Relaxed structures from a DFT study of anatase TiO2 with 4 Si for Ti in 8 formula units; one quasi-random cell, stress-free

They can include metastable forms, forms that only their symmetry keeps from distorting, and reference structures, such as a clean host or a free molecule. Many lattices were held, and may come from another functional. Learned potentials proposed many of the starting structures, and made any amorphous part.

A crystal, started in the anatase structure (16 O, 4 Si and 4 Ti atoms), loosely relaxed in PBEsol with the lattice free:
24
Lattice="3.6182 3.5236 -0.0921 3.6173 -3.5226 -0.1245 0.2706 -0.0402 -9.4164" pbc="T T T"
O 4.611 -1.8 -9.325
O 3.981 1.727 -9.001
O 7.21 0.179 -7.688
O 3.569 -0.272 -7.619
Ti 3.599 1.745 -7.142
Si 3.623 -1.802 -6.864
O 5.402 -1.811 -6.638
O 5.471 1.724 -6.629
O 3.669 -1.804 -5.156
O 3.676 1.709 -5.154
Si 5.454 1.715 -4.879
Si 1.914 1.704 -4.749
O 5.504 -0.06 -4.602
O 1.88 -0.044 -4.441
O 1.918 -1.762 -3.05
O 1.939 1.636 -2.975
Si 1.942 -0.089 -2.579
Ti 5.557 -0.054 -2.619
O 3.688 -0.045 -2.247
O 0.218 -0.044 -2.139
O 2.004 -0.271 -0.78
O 5.627 0.308 -0.748
Ti 3.79 -0.068 -0.211
Ti 0.218 0.071 -0.117

A crystal, started in the anatase structure (TiSiO4), relaxed in PBEsol with the lattice free:
{"group": "P222_1", "cell": {"a": 5.138, "b": 9.102, "c": 5.131}, "sites": [["O", "2c", 0, 0.0484, 0.75], ["O", "2c", 0, 0.472, 0.75], ["O", "2d", 0.5, 0.0652, 0.25], ["O", "2d", 0.5, 0.464, 0.25], ["O", "4e", 0.2603, 0.3074, 0.0079], ["O", "4e", 0.262, 0.2231, 0.4917], ["Si", "2b", 0.2549, 0.5, 0], ["Si", "2d", 0.5, 0.266, 0.25], ["Ti", "2a", 0.255, 0, 0.5], ["Ti", "2c", 0, 0.2617, 0.75]]}

A crystal, started in the anatase structure (TiSiO4), relaxed in r2SCAN+rVV10 with the lattice free:
{"group": "P222_1", "cell": {"a": 5.13, "b": 9.054, "c": 5.122}, "sites": [["O", "2c", 0, 0.0483, 0.75], ["O", "2c", 0, 0.4735, 0.75], ["O", "2d", 0.5, 0.0652, 0.25], ["O", "2d", 0.5, 0.4651, 0.25], ["O", "4e", 0.2615, 0.3074, 0.0083], ["O", "4e", 0.2621, 0.2246, 0.4908], ["Si", "2b", 0.2563, 0.5, 0], ["Si", "2d", 0.5, 0.2666, 0.25], ["Ti", "2a", 0.2552, 0, 0.5], ["Ti", "2c", 0, 0.2629, 0.75]]}

A crystal, started in the anatase structure (TiSiO4), relaxed in LDA with the lattice free:
{"group": "P222_1", "cell": {"a": 5.099, "b": 9.04, "c": 5.093}, "sites": [["O", "2c", 0, 0.0482, 0.75], ["O", "2c", 0, 0.4722, 0.75], ["O", "2d", 0.5, 0.065, 0.25], ["O", "2d", 0.5, 0.4643, 0.25], ["O", "4e", 0.2599, 0.3069, 0.0081], ["O", "4e", 0.2622, 0.2231, 0.492], ["Si", "2b", 0.2542, 0.5, 0], ["Si", "2d", 0.5, 0.266, 0.25], ["Ti", "2a", 0.2551, 0, 0.5], ["Ti", "2c", 0, 0.2612, 0.75]]}
